Relaxed structures from a DFT study of interstitial H near the interface of SiO2 on Si(110)

They can include metastable forms and reference structures, such as a clean host or a free molecule. Learned potentials proposed many of the starting structures, and made any amorphous part.

A periodic cell (H7O73Si152, net moment 1 μB), relaxed in HSE06:
232
Lattice="10.8886 0 0 0 11.5491 0 -0.1241 0.8352 31.0585" pbc="T T T"
Si 1.56 4.1 0.53
Si 1.534 0.316 0.622
Si 7.959 2.171 0.64
Si 7.992 6.086 0.644
Si 2.896 6.052 0.679
Si 1.469 7.905 0.676
Si 2.761 9.871 0.669
Si 6.655 0.226 0.843
Si 2.936 2.203 0.774
Si 8.087 9.936 0.815
Si 6.702 4.141 0.865
Si 6.715 8.036 0.863
Si 9.549 2.216 2.428
Si 0.075 4.122 2.425
Si 9.565 6.037 2.441
Si 0.044 0.303 2.499
Si 0.027 7.963 2.555
Si 4.029 9.887 2.644
Si 9.576 9.913 2.618
Si 4.095 6.043 2.701
Si 5.372 0.26 2.767
Si 4.078 2.214 2.796
Si 5.426 4.125 2.793
Si 5.408 7.992 2.774
Si 8.234 2.219 4.431
Si 8.237 6.027 4.439
Si 1.318 0.29 4.514
Si 6.882 0.298 4.545
Si 1.304 4.132 4.478
Si 1.321 7.963 4.54
Si 2.652 9.9 4.503
Si 8.21 9.902 4.548
Si 2.655 2.213 4.619
Si 6.861 4.125 4.603
Si 2.674 6.044 4.556
Si 6.888 7.95 4.569
Si 4.317 9.904 6.131
Si 5.506 0.329 6.434
Si 9.512 2.197 6.422
Si -0.026 4.127 6.429
Si 9.508 6.05 6.43
Si 5.501 7.924 6.448
Si -0.025 0.271 6.454
Si 4.067 2.203 6.493
Si 5.444 4.124 6.49
Si 4.067 6.045 6.458
Si -0.026 7.971 6.472
Si 9.515 9.897 6.492
H 3.452 9.897 7.494
Si 1.282 0.32 8.419
Si 6.775 0.266 8.406
Si 2.708 2.195 8.411
Si 8.134 2.195 8.353
Si 1.339 4.118 8.36
Si 6.775 4.119 8.414
Si 2.711 6.04 8.389
Si 8.128 6.048 8.36
Si 1.278 7.907 8.433
Si 6.77 7.975 8.425
Si 8.134 9.893 8.401
Si 2.428 9.885 8.786
Si 10.821 0.286 10.333
Si 4.046 2.194 10.338
Si 9.467 2.207 10.296
Si -0.042 4.12 10.281
Si 5.409 4.116 10.333
Si 4.049 6.041 10.323
Si 9.463 6.029 10.301
Si 5.405 7.965 10.35
Si 9.495 9.887 10.318
Si 5.403 11.817 10.322
Si 10.824 7.942 10.351
Si 4.05 9.89 10.442
Si 2.661 2.19 12.239
Si 8.106 2.196 12.213
Si 1.315 4.124 12.208
Si 2.682 6.045 12.235
Si 8.11 6.035 12.22
Si 8.137 9.886 12.237
Si 1.313 11.809 12.246
Si 6.769 11.802 12.237
Si 6.751 4.117 12.259
Si 1.319 7.967 12.268
Si 6.765 7.975 12.281
Si 2.677 9.893 12.334
Si 4.047 2.17 14.13
Si 9.502 2.184 14.099
Si -0.044 4.115 14.127
Si 9.482 6.05 14.123
Si 4.061 6.063 14.142
Si 5.378 4.104 14.164
Si -0.038 7.964 14.198
Si 5.397 7.987 14.218
Si 9.483 9.88 14.169
Si -0.042 11.808 14.168
Si 5.399 11.812 14.152
Si 4.019 9.895 14.27
Si 8.195 2.192 16.028
Si 1.444 4.097 15.955
Si 8.056 6.042 15.984
Si 2.695 6.059 16.035
Si 2.751 2.153 16.067
Si 6.77 4.084 16.053
Si 8.062 9.896 16.05
Si 1.306 11.839 16.106
Si 6.77 11.846 16.056
Si 1.278 7.957 16.166
Si 6.691 7.978 16.194
Si 2.644 9.888 16.204
Si 9.483 5.926 17.802
Si 9.623 2.321 17.925
Si 0.16 4.185 17.857
Si 4.108 2.17 18.003
Si 5.444 4.096 18.004
Si 4.019 5.971 17.967
Si 10.654 7.952 18.007
Si 9.402 9.958 17.952
Si -0.061 11.814 18.037
Si 5.442 11.785 17.997
Si 5.266 7.93 18.16
Si 3.971 9.968 18.172
O 8.58 2.751 19.129
O 8.567 5.5 19.11
H 3.207 2.181 19.192
O 0.985 4.332 19.291
O 3.089 5.916 19.319
O 8.522 10.096 19.343
O 6.41 11.695 19.325
O 6.357 4.112 19.383
O 0.851 11.602 19.391
O 6.073 7.666 19.591
O 3.124 10.291 19.561
Si 7.941 4.127 19.699
Si 1.891 5.318 20.208
Si 7.419 10.843 20.249
Si 0.27 7.914 20.289
Si 1.752 10.659 20.354
O 1.047 9.262 20.739
O 1.031 6.56 20.776
H 9.841 7.934 20.947
Si 6.106 8.178 21.117
O 6.659 9.695 21.093
O 8.284 4.121 21.252
O 8.074 11.886 21.293
O 2.479 4.502 21.458
O 1.924 11.456 21.736
O 4.629 8.217 21.791
O 6.981 7.202 22.087
O 4.934 3.958 22.348
O 3.071 2.092 22.362
Si 3.34 3.675 22.517
Si 8.717 4.593 22.711
Si 7.695 0.824 22.787
O 6.605 2.006 22.789
O 9.18 6.15 22.786
Si 2.063 0.971 22.939
O 9.947 3.707 23.235
Si 8.102 7.263 23.272
O 0.693 1.683 23.422
Si 6.073 3.408 23.372
Si 4.454 8.336 23.395
O 8.421 8.855 23.436
O 9.024 1.265 23.562
O 7.351 4.38 23.575
O 7.014 11.153 23.56
O 3.223 9.29 23.766
Si 10.198 2.284 23.963
O 2.932 4.042 24.049
O 4.115 6.868 24.003
O 5.834 8.909 24.033
Si 7.238 9.703 24.187
O 2.672 11.775 24.244
H 0.397 9.183 24.627
O 0.801 10.05 24.625
O 5.341 3.27 24.818
O 7.851 6.842 24.837
Si 2.396 10.264 24.758
Si 3.896 3.794 25.336
Si 3.615 6.697 25.535
O 10.121 2.533 25.569
O 2.014 6.962 25.644
O 7.615 9.923 25.74
O 10.307 7.152 25.927
O 9.086 4.882 26.129
O 4.005 5.228 26.086
Si 8.827 6.475 26.078
H 6.707 0.71 26.269
O 3.267 2.68 26.303
O 2.889 10.023 26.287
O 4.379 7.838 26.37
Si 9.481 3.441 26.744
Si 0.823 7.033 26.728
Si 6.798 10.888 26.768
O 5.335 10.273 26.951
Si 4.097 9.275 27.059
O 8.154 2.805 27.426
O 8.152 7.036 27.43
O 1.402 1.292 27.601
Si 2.673 2.273 27.734
O 0.909 5.756 27.682
O 1.026 8.298 27.696
O 10.506 3.588 27.99
O 7.511 10.868 28.216
O 9.892 12.018 28.365
O 2.2 3.621 28.501
O 9.707 9.42 28.521
O 3.776 1.491 28.625
Si 0.823 4.457 28.609
O 3.893 8.902 28.623
O 7.393 4.957 28.718
Si 7.476 3.363 28.786
Si 7.436 6.553 28.787
Si 0.566 12.111 28.769
O 5.957 2.845 28.87
O 5.93 7.143 28.867
Si 0.379 9.173 28.869
O 1.133 10.604 28.94
Si 8.951 10.802 28.89
Si 4.787 7.999 29.632
Si 4.832 2.06 29.703
O 8.326 2.932 30.107
O 8.311 6.98 30.094
O 0.694 1.32 30.195
O 0.592 4.859 30.158
O 0.501 8.502 30.33
O 3.788 7.008 30.434
O 8.846 10.886 30.492
O 5.555 0.899 30.561
O 5.546 8.993 30.65
H 3.544 10.713 30.56
O 4.032 3.031 30.715
H 5.617 5.033 30.794

A periodic cell (H7O73Si152, net moment 1 μB), relaxed in HSE06:
232
Lattice="10.8886 0 0 0 11.5491 0 -0.1241 0.8352 31.0585" pbc="T T T"
Si 1.533 4.095 0.541
Si 1.514 0.314 0.634
Si 7.93 2.167 0.647
Si 2.874 6.047 0.689
Si 7.963 6.084 0.651
Si 1.445 7.899 0.687
Si 2.734 9.867 0.72
Si 2.915 2.2 0.783
Si 8.064 9.931 0.816
Si 6.629 0.218 0.851
Si 6.676 4.137 0.867
Si 6.689 8.036 0.87
Si 9.509 2.206 2.444
Si 0.037 4.117 2.437
Si 0.013 0.302 2.5
Si 9.528 6.038 2.454
Si -0.003 7.959 2.559
Si 9.548 9.911 2.622
Si 4.076 6.04 2.709
Si 4.003 9.882 2.7
Si 5.348 0.253 2.778
Si 4.058 2.21 2.802
Si 5.406 4.12 2.799
Si 5.388 7.991 2.787
Si 1.293 0.289 4.506
Si 8.197 2.195 4.458
Si 1.288 4.13 4.478
Si 8.196 6.033 4.453
Si 1.3 7.965 4.537
Si 6.831 0.273 4.576
Si 2.637 2.211 4.624
Si 6.842 4.118 4.61
Si 2.656 6.045 4.562
Si 6.845 7.961 4.599
Si 2.628 9.906 4.567
Si 8.185 9.898 4.553
Si 9.511 2.186 6.427
Si 10.852 4.118 6.43
Si 9.49 6.039 6.427
Si 4.084 9.927 6.413
Si -0.019 0.258 6.46
Si 5.438 0.302 6.472
Si 4.063 2.216 6.492
Si 5.432 4.139 6.495
Si 4.054 6.061 6.464
Si 5.429 7.986 6.478
Si 10.835 7.962 6.461
Si 9.502 9.896 6.488
Si 1.372 0.234 8.373
Si 6.776 0.276 8.403
Si 2.712 2.173 8.405
Si 8.139 2.198 8.352
Si 1.343 4.097 8.352
Si 6.779 4.126 8.411
Si 2.689 6.035 8.384
Si 8.123 6.059 8.357
Si 1.29 7.928 8.388
Si 6.757 7.985 8.421
H 3.776 8.408 8.395
Si 2.811 9.745 8.407
Si 8.132 9.897 8.399
Si 5.428 0.295 10.333
Si 4.06 2.209 10.329
Si 9.516 2.184 10.264
Si -0.025 4.118 10.27
Si 5.415 4.138 10.325
Si 9.495 6.042 10.274
Si 4.055 6.066 10.308
Si -0.036 7.965 10.326
Si 9.504 9.891 10.31
Si -0.006 11.8 10.292
Si 5.424 7.989 10.367
Si 4.084 9.921 10.399
Si 2.679 2.199 12.229
Si 8.152 2.19 12.19
Si 1.331 4.133 12.199
Si 6.79 4.12 12.231
Si 8.152 6.043 12.207
Si 2.699 6.052 12.224
Si 8.16 9.892 12.236
Si 1.329 11.817 12.236
Si 6.799 11.811 12.237
Si 1.338 7.975 12.252
Si 6.8 7.972 12.28
Si 2.693 9.905 12.291
Si 4.071 2.18 14.117
Si 9.525 2.193 14.093
Si -0.02 4.122 14.123
Si 5.412 4.109 14.141
Si 4.087 6.067 14.126
Si 9.509 6.056 14.117
Si 5.42 11.82 14.142
Si -0.016 7.974 14.185
Si 5.424 7.99 14.206
Si 4.044 9.899 14.229
Si 9.503 9.888 14.167
Si -0.024 11.816 14.16
Si 1.469 4.102 15.947
Si 8.212 2.198 16.018
Si 6.79 4.092 16.039
Si 2.721 6.064 16.021
Si 8.074 6.051 15.974
Si 8.079 9.903 16.045
Si 6.787 11.852 16.049
Si 2.777 2.159 16.057
Si 1.33 11.845 16.093
Si 1.302 7.963 16.15
Si 6.707 7.985 16.191
Si 2.671 9.894 16.173
Si 0.179 4.192 17.843
Si 9.504 5.933 17.791
Si 9.641 2.329 17.912
Si 9.419 9.964 17.946
Si 4.13 2.177 17.995
Si 5.465 4.103 17.992
Si 4.037 5.974 17.958
Si 10.675 7.959 17.993
Si -0.043 11.821 18.024
Si 5.461 11.79 17.991
Si 5.28 7.934 18.156
Si 3.988 9.974 18.156
O 8.606 2.758 19.123
O 8.594 5.506 19.104
H 3.227 2.191 19.182
O 0.998 4.336 19.281
O 3.106 5.913 19.308
O 8.544 10.102 19.341
O 6.428 11.694 19.319
O 6.381 4.12 19.369
O 0.863 11.613 19.382
O 3.13 10.297 19.539
O 6.078 7.666 19.59
Si 7.963 4.134 19.692
Si 1.905 5.322 20.198
Si 7.435 10.843 20.245
Si 0.285 7.919 20.276
Si 1.762 10.666 20.342
O 1.059 9.268 20.727
O 1.048 6.566 20.763
H 9.856 7.935 20.934
Si 6.112 8.18 21.116
O 6.673 9.694 21.087
O 8.295 4.128 21.246
O 8.082 11.886 21.294
O 2.485 4.506 21.452
O 1.931 11.459 21.727
O 4.635 8.223 21.79
O 6.983 7.202 22.088
O 4.935 3.955 22.345
O 3.066 2.095 22.357
Si 3.34 3.677 22.513
Si 8.719 4.593 22.71
Si 7.695 0.822 22.787
O 6.603 2.002 22.788
O 9.181 6.151 22.793
Si 2.061 0.972 22.935
O 9.947 3.705 23.237
Si 8.1 7.261 23.278
O 0.689 1.679 23.423
Si 6.072 3.405 23.37
Si 4.452 8.338 23.394
O 8.421 8.852 23.444
O 9.02 1.263 23.567
O 7.351 4.376 23.569
O 7.013 11.149 23.557
O 3.222 9.292 23.763
Si 10.195 2.282 23.967
O 2.93 4.043 24.045
O 4.106 6.87 24
O 5.832 8.906 24.036
Si 7.235 9.702 24.191
O 2.671 11.776 24.239
H 0.395 9.185 24.616
O 0.799 10.052 24.62
O 5.337 3.27 24.816
O 7.84 6.838 24.84
Si 2.394 10.265 24.754
Si 3.891 3.794 25.333
Si 3.603 6.696 25.533
O 10.112 2.533 25.572
O 2.001 6.956 25.644
O 7.609 9.925 25.744
O 10.292 7.147 25.935
O 9.069 4.878 26.136
O 3.998 5.228 26.082
Si 8.812 6.471 26.086
H 6.689 0.707 26.272
O 3.259 2.681 26.301
O 2.884 10.025 26.284
O 4.366 7.836 26.37
Si 9.468 3.437 26.749
Si 0.811 7.03 26.731
Si 6.788 10.886 26.773
O 5.328 10.263 26.961
Si 4.086 9.271 27.062
O 8.142 2.8 27.434
O 8.131 7.031 27.436
O 1.391 1.294 27.6
Si 2.662 2.275 27.732
O 0.897 5.757 27.688
O 1.017 8.299 27.694
O 10.494 3.587 27.994
O 7.504 10.87 28.219
O 9.885 12.017 28.374
O 2.189 3.622 28.499
O 9.7 9.42 28.526
O 3.763 1.491 28.623
Si 0.811 4.456 28.613
O 3.874 8.896 28.625
O 7.38 4.953 28.727
Si 7.462 3.358 28.795
Si 7.415 6.549 28.794
Si 0.56 12.11 28.771
O 5.943 2.842 28.881
O 5.907 7.135 28.874
Si 0.373 9.173 28.87
O 1.129 10.603 28.939
Si 8.943 10.801 28.896
Si 4.762 7.992 29.637
Si 4.812 2.058 29.709
O 8.309 2.926 30.118
O 8.288 6.981 30.101
O 0.693 1.315 30.198
O 0.577 4.853 30.162
O 0.495 8.502 30.33
O 3.759 7.004 30.438
O 8.83 10.882 30.498
O 5.527 0.896 30.57
H 3.544 10.704 30.632
O 4.005 3.029 30.717
O 5.519 8.986 30.656
H 5.588 5.03 30.799

A periodic cell (H7O73Si152, charge -1), relaxed in HSE06:
232
Lattice="10.8886 0 0 0 11.5491 0 -0.1241 0.8352 31.0585" pbc="T T T"
Si 1.529 4.094 0.558
Si 1.512 0.31 0.653
Si 7.924 2.165 0.654
Si 2.874 6.048 0.696
Si 7.96 6.086 0.669
Si 1.441 7.898 0.704
Si 2.735 9.863 0.739
Si 2.912 2.199 0.797
Si 8.057 9.922 0.835
Si 6.626 0.214 0.856
Si 6.674 4.138 0.874
Si 6.678 8.029 0.912
Si 9.505 2.2 2.444
Si 0.022 4.115 2.441
Si 0.003 0.296 2.507
Si 9.512 6.039 2.479
Si 10.876 7.958 2.57
Si 9.533 9.907 2.644
Si 4.085 6.05 2.706
Si 4.011 9.87 2.713
Si 5.349 0.246 2.786
Si 4.067 2.208 2.808
Si 5.406 4.124 2.807
Si 5.409 7.99 2.851
Si 1.29 0.289 4.507
Si 8.189 2.195 4.453
Si 1.281 4.118 4.471
Si 2.644 6.029 4.54
Si 8.159 6.083 4.471
Si 1.303 7.964 4.54
Si 6.837 0.262 4.582
Si 2.639 2.207 4.624
Si 6.857 4.127 4.605
Si 2.628 9.911 4.572
Si 8.155 9.858 4.569
Si 6.751 7.966 4.763
Si 9.504 2.194 6.417
Si 10.852 4.121 6.427
Si 4.033 5.984 6.432
Si 9.504 6.044 6.413
Si 5.43 0.288 6.466
Si 10.859 0.277 6.458
Si 4.062 2.201 6.498
Si 5.438 4.109 6.478
Si 10.853 7.967 6.474
Si 9.515 9.902 6.476
Si 4.031 9.955 6.452
Si 5.218 7.968 6.792
H 4.219 7.962 8.164
Si 8.133 2.198 8.346
Si 1.345 0.27 8.383
Si 6.778 0.268 8.395
Si 2.693 2.202 8.403
Si 1.339 4.131 8.356
Si 6.782 4.129 8.402
Si 8.164 6.042 8.353
Si 2.716 6.05 8.368
Si 1.359 7.971 8.374
Si 2.714 9.897 8.391
Si 8.165 9.907 8.396
Si 6.845 7.974 8.457
Si -0.021 0.282 10.3
Si 4.062 2.198 10.313
Si 9.499 2.196 10.27
Si -0.025 4.116 10.273
Si 5.419 4.125 10.319
Si 9.518 6.046 10.274
Si 4.071 6.053 10.291
Si -0.009 7.972 10.297
Si 5.431 7.973 10.331
Si 4.069 9.891 10.319
Si 9.526 9.901 10.308
Si 5.417 11.819 10.316
Si 2.689 2.199 12.221
Si 8.139 2.195 12.189
Si 1.341 4.131 12.193
Si 6.794 4.129 12.225
Si 2.711 6.051 12.208
Si 8.15 6.06 12.192
Si 1.348 7.976 12.234
Si 2.712 9.901 12.249
Si 8.163 9.891 12.225
Si 1.342 11.816 12.223
Si 6.795 11.807 12.219
Si 6.783 7.984 12.268
Si 4.08 2.183 14.108
Si 9.529 2.191 14.081
Si -0.019 4.123 14.111
Si 5.415 4.117 14.133
Si 4.089 6.073 14.117
Si 9.509 6.061 14.103
Si -0.014 11.814 14.148
Si 5.425 11.818 14.131
Si -0.01 7.976 14.168
Si 5.429 7.995 14.205
Si 4.045 9.9 14.206
Si 9.508 9.89 14.155
Si 1.47 4.104 15.937
Si 2.781 2.163 16.046
Si 8.217 2.199 16.008
Si 6.797 4.095 16.028
Si 2.722 6.066 16.013
Si 8.08 6.055 15.967
Si 8.085 9.904 16.038
Si 6.791 11.852 16.039
Si 1.305 7.967 16.137
Si 1.334 11.848 16.085
Si 6.71 7.988 16.189
Si 2.675 9.897 16.156
Si 0.183 4.194 17.833
Si 9.508 5.936 17.783
Si 9.643 2.332 17.903
Si 4.04 5.974 17.947
Si 9.422 9.969 17.939
Si 4.136 2.18 17.983
Si 5.473 4.105 17.977
Si 10.68 7.964 17.981
Si -0.039 11.826 18.015
Si 5.464 11.791 17.98
Si 3.988 9.976 18.143
Si 5.282 7.936 18.15
O 8.615 2.761 19.124
O 8.604 5.509 19.104
H 3.239 2.196 19.177
O 0.998 4.338 19.277
O 3.117 5.905 19.307
O 8.548 10.107 19.339
O 6.424 11.693 19.318
O 6.386 4.124 19.36
O 0.861 11.62 19.381
O 3.13 10.302 19.53
O 6.071 7.665 19.594
Si 7.968 4.137 19.684
Si 1.908 5.323 20.189
Si 7.435 10.844 20.239
Si 0.29 7.922 20.261
Si 1.763 10.67 20.332
O 1.06 9.272 20.721
O 1.057 6.572 20.754
H 9.863 7.934 20.927
Si 6.111 8.182 21.116
O 6.677 9.694 21.086
O 8.286 4.131 21.244
O 8.077 11.888 21.294
O 2.479 4.509 21.451
O 1.93 11.46 21.724
O 4.637 8.229 21.798
O 6.98 7.204 22.093
O 4.928 3.955 22.344
O 3.057 2.097 22.359
Si 3.333 3.68 22.512
Si 8.712 4.593 22.707
Si 7.689 0.821 22.785
O 6.596 2.001 22.79
O 9.177 6.15 22.795
Si 2.053 0.971 22.932
O 9.939 3.703 23.234
Si 8.099 7.262 23.281
O 0.68 1.677 23.422
Si 6.065 3.405 23.369
Si 4.455 8.341 23.402
O 8.422 8.853 23.443
O 9.012 1.263 23.569
O 7.344 4.376 23.568
O 7.007 11.147 23.556
O 3.228 9.298 23.771
Si 10.187 2.282 23.969
O 2.925 4.047 24.044
O 4.103 6.874 24.007
O 5.836 8.904 24.045
Si 7.238 9.703 24.193
O 2.664 11.778 24.238
O 0.801 10.05 24.625
H 0.393 9.187 24.674
O 5.329 3.271 24.814
O 7.842 6.842 24.844
Si 2.395 10.268 24.762
Si 3.882 3.793 25.334
Si 3.598 6.698 25.539
O 10.103 2.537 25.573
O 1.996 6.955 25.647
O 7.623 9.931 25.742
O 10.289 7.156 25.942
O 9.071 4.884 26.138
O 3.993 5.228 26.082
Si 8.809 6.477 26.096
H 6.704 0.708 26.279
O 3.248 2.679 26.296
O 2.888 10.031 26.29
O 4.358 7.838 26.378
Si 0.808 7.032 26.74
Si 9.464 3.442 26.756
Si 6.799 10.886 26.776
O 5.336 10.263 26.94
Si 4.091 9.277 27.07
O 8.135 2.809 27.436
O 8.127 7.037 27.443
O 1.384 1.296 27.605
Si 2.658 2.274 27.735
O 0.888 5.756 27.692
O 1.022 8.301 27.697
O 10.493 3.588 27.995
O 7.508 10.859 28.222
O 9.882 12.014 28.39
O 2.188 3.627 28.491
O 9.706 9.419 28.526
O 3.764 1.493 28.616
Si 0.809 4.456 28.622
O 3.89 8.916 28.633
O 7.374 4.96 28.721
Si 7.453 3.365 28.802
Si 7.411 6.556 28.807
Si 0.56 12.11 28.783
O 5.933 2.849 28.878
O 5.905 7.147 28.879
Si 0.378 9.173 28.879
O 1.133 10.604 28.934
Si 8.944 10.794 28.912
Si 4.808 2.061 29.713
Si 4.759 7.997 29.655
O 8.302 2.929 30.117
O 8.283 6.986 30.111
O 0.7 1.314 30.205
O 0.58 4.852 30.167
O 0.501 8.503 30.334
O 3.737 7.004 30.421
O 8.822 10.864 30.509
O 5.529 0.898 30.565
H 3.53 10.702 30.638
O 3.991 3.027 30.713
O 5.507 8.975 30.69
H 5.59 5.031 30.8

A periodic cell (H7O73Si152, net moment 1 μB), relaxed in HSE06:
232
Lattice="10.8886 0 0 0 11.5491 0 -0.1241 0.8352 31.0585" pbc="T T T"
Si 1.521 4.093 0.545
Si 1.504 0.311 0.641
Si 7.921 2.162 0.644
Si 2.865 6.045 0.684
Si 7.953 6.081 0.659
Si 1.436 7.898 0.691
Si 2.727 9.864 0.728
Si 6.621 0.214 0.847
Si 2.906 2.198 0.788
Si 8.053 9.925 0.822
Si 6.668 4.133 0.867
Si 6.677 8.029 0.895
Si 9.497 2.199 2.442
Si 0.019 4.112 2.437
Si 0.002 0.297 2.504
Si 9.514 6.041 2.465
Si 10.876 7.958 2.562
Si 9.533 9.905 2.63
Si 4.07 6.036 2.701
Si 3.995 9.883 2.708
Si 5.346 0.249 2.779
Si 4.058 2.207 2.803
Si 5.402 4.119 2.8
Si 5.374 7.99 2.82
Si 1.285 0.289 4.508
Si 8.188 2.194 4.456
Si 1.275 4.117 4.471
Si 2.635 6.031 4.537
Si 8.186 6.041 4.473
Si 1.296 7.964 4.534
Si 6.822 0.272 4.583
Si 2.635 2.207 4.622
Si 6.841 4.117 4.607
Si 6.826 7.966 4.642
Si 2.621 9.907 4.573
Si 8.177 9.896 4.572
Si 9.499 2.194 6.421
Si 10.852 4.119 6.428
Si 4.029 5.998 6.431
Si 9.508 6.046 6.428
Si 5.428 0.288 6.476
Si 10.86 0.28 6.46
Si 4.053 2.203 6.497
Si 5.436 4.112 6.488
Si 10.86 7.967 6.475
Si 4.032 9.941 6.453
Si 9.52 9.9 6.489
Si 5.333 7.971 6.595
H 4.524 7.912 8.045
Si 1.343 0.275 8.384
Si 6.774 0.276 8.402
Si 2.699 2.2 8.41
Si 8.136 2.2 8.351
Si 1.333 4.12 8.358
Si 6.777 4.124 8.41
Si 2.707 6.034 8.373
Si 8.153 6.038 8.357
Si 1.361 7.969 8.38
Si 2.71 9.905 8.398
Si 8.158 9.917 8.4
Si 6.833 7.98 8.453
Si -0.021 0.278 10.304
Si 4.061 2.199 10.325
Si 9.501 2.197 10.274
Si -0.027 4.122 10.278
Si 5.421 4.125 10.328
Si 4.073 6.054 10.297
Si 9.512 6.054 10.279
Si -0.005 7.973 10.305
Si 4.072 9.892 10.328
Si 9.523 9.896 10.315
Si 5.42 11.822 10.324
Si 5.445 7.975 10.356
Si 2.686 2.199 12.228
Si 8.143 2.195 12.195
Si 1.34 4.134 12.199
Si 6.795 4.128 12.234
Si 2.709 6.056 12.214
Si 8.153 6.056 12.202
Si 1.345 7.977 12.246
Si 8.166 9.895 12.235
Si 1.341 11.815 12.229
Si 6.795 11.809 12.228
Si 6.795 7.984 12.289
Si 2.71 9.898 12.257
Si 4.078 2.183 14.115
Si 9.531 2.192 14.087
Si -0.018 4.124 14.118
Si 5.415 4.115 14.141
Si 4.089 6.071 14.123
Si 9.511 6.061 14.114
Si 5.424 11.82 14.139
Si -0.011 7.976 14.18
Si 5.424 7.995 14.214
Si 4.044 9.902 14.213
Si 9.509 9.891 14.166
Si -0.014 11.815 14.156
Si 1.47 4.105 15.944
Si 8.217 2.199 16.014
Si 6.796 4.094 16.036
Si 2.721 6.067 16.017
Si 8.078 6.054 15.973
Si 8.083 9.905 16.045
Si 6.791 11.854 16.045
Si 2.781 2.163 16.054
Si 1.305 7.967 16.147
Si 1.333 11.849 16.093
Si 6.71 7.988 16.194
Si 2.673 9.898 16.162
Si 0.181 4.194 17.841
Si 9.507 5.937 17.789
Si 9.643 2.333 17.911
Si 9.422 9.968 17.947
Si 4.134 2.18 17.992
Si 5.47 4.106 17.988
Si 4.039 5.976 17.953
Si 10.678 7.963 17.991
Si -0.041 11.825 18.024
Si 5.463 11.793 17.988
Si 3.989 9.977 18.15
Si 5.28 7.937 18.157
O 8.608 2.763 19.123
O 8.598 5.511 19.104
H 3.232 2.195 19.18
O 0.999 4.338 19.28
O 3.109 5.912 19.304
O 8.546 10.105 19.342
O 6.429 11.695 19.317
O 6.384 4.126 19.366
O 0.863 11.619 19.383
O 3.129 10.302 19.531
O 6.071 7.667 19.595
Si 7.965 4.139 19.691
Si 1.907 5.323 20.195
Si 7.435 10.845 20.245
Si 0.289 7.922 20.273
Si 1.764 10.67 20.339
O 1.062 9.272 20.724
O 1.053 6.57 20.76
H 9.86 7.936 20.933
Si 6.108 8.183 21.12
O 6.672 9.696 21.087
O 8.293 4.133 21.247
O 8.078 11.889 21.296
O 2.486 4.508 21.45
O 1.934 11.461 21.727
O 4.633 8.228 21.797
O 6.98 7.205 22.092
O 4.933 3.958 22.347
O 3.063 2.098 22.361
Si 3.338 3.68 22.514
Si 8.716 4.596 22.712
Si 7.691 0.824 22.789
O 6.6 2.004 22.791
O 9.178 6.153 22.798
Si 2.058 0.973 22.936
O 9.944 3.707 23.238
Si 8.097 7.263 23.282
O 0.686 1.68 23.424
Si 6.069 3.407 23.373
Si 4.451 8.341 23.402
O 8.419 8.854 23.447
O 9.017 1.264 23.568
O 7.348 4.377 23.571
O 7.01 11.15 23.559
O 3.22 9.294 23.771
Si 10.192 2.283 23.968
O 2.927 4.049 24.045
O 4.106 6.873 24.008
O 5.83 8.909 24.044
Si 7.234 9.705 24.195
O 2.667 11.778 24.241
H 0.39 9.188 24.628
O 0.795 10.054 24.625
O 5.332 3.273 24.818
O 7.836 6.843 24.845
Si 2.39 10.268 24.76
Si 3.885 3.796 25.334
Si 3.598 6.698 25.539
O 10.106 2.536 25.574
O 1.995 6.955 25.645
O 7.611 9.93 25.747
O 10.286 7.155 25.941
O 9.068 4.884 26.139
O 3.992 5.229 26.086
Si 8.808 6.477 26.091
H 6.693 0.71 26.281
O 3.249 2.682 26.299
O 2.88 10.03 26.29
O 4.355 7.837 26.382
Si 9.462 3.441 26.75
Si 0.807 7.032 26.734
Si 6.787 10.887 26.776
O 5.326 10.266 26.954
Si 4.082 9.277 27.068
O 8.132 2.809 27.433
O 8.126 7.034 27.442
O 1.38 1.295 27.603
Si 2.653 2.275 27.731
O 0.887 5.756 27.69
O 1.02 8.298 27.699
O 10.486 3.586 27.996
O 7.497 10.863 28.226
O 9.876 12.015 28.386
O 2.182 3.623 28.498
O 9.698 9.418 28.523
O 3.755 1.492 28.62
Si 0.803 4.455 28.614
O 3.878 8.913 28.634
O 7.369 4.958 28.735
Si 7.452 3.363 28.796
Si 7.41 6.555 28.802
Si 0.553 12.11 28.776
O 5.934 2.845 28.884
O 5.906 7.149 28.885
Si 0.37 9.173 28.871
O 1.124 10.604 28.941
Si 8.937 10.794 28.902
Si 4.752 7.996 29.647
Si 4.802 2.058 29.708
O 8.302 2.926 30.116
O 8.282 6.985 30.111
O 0.688 1.315 30.203
O 0.571 4.852 30.163
O 0.489 8.503 30.332
O 3.738 6.999 30.423
O 8.822 10.863 30.505
O 5.517 0.894 30.568
H 3.536 10.704 30.639
O 3.992 3.026 30.718
O 5.492 8.975 30.694
H 5.578 5.031 30.801
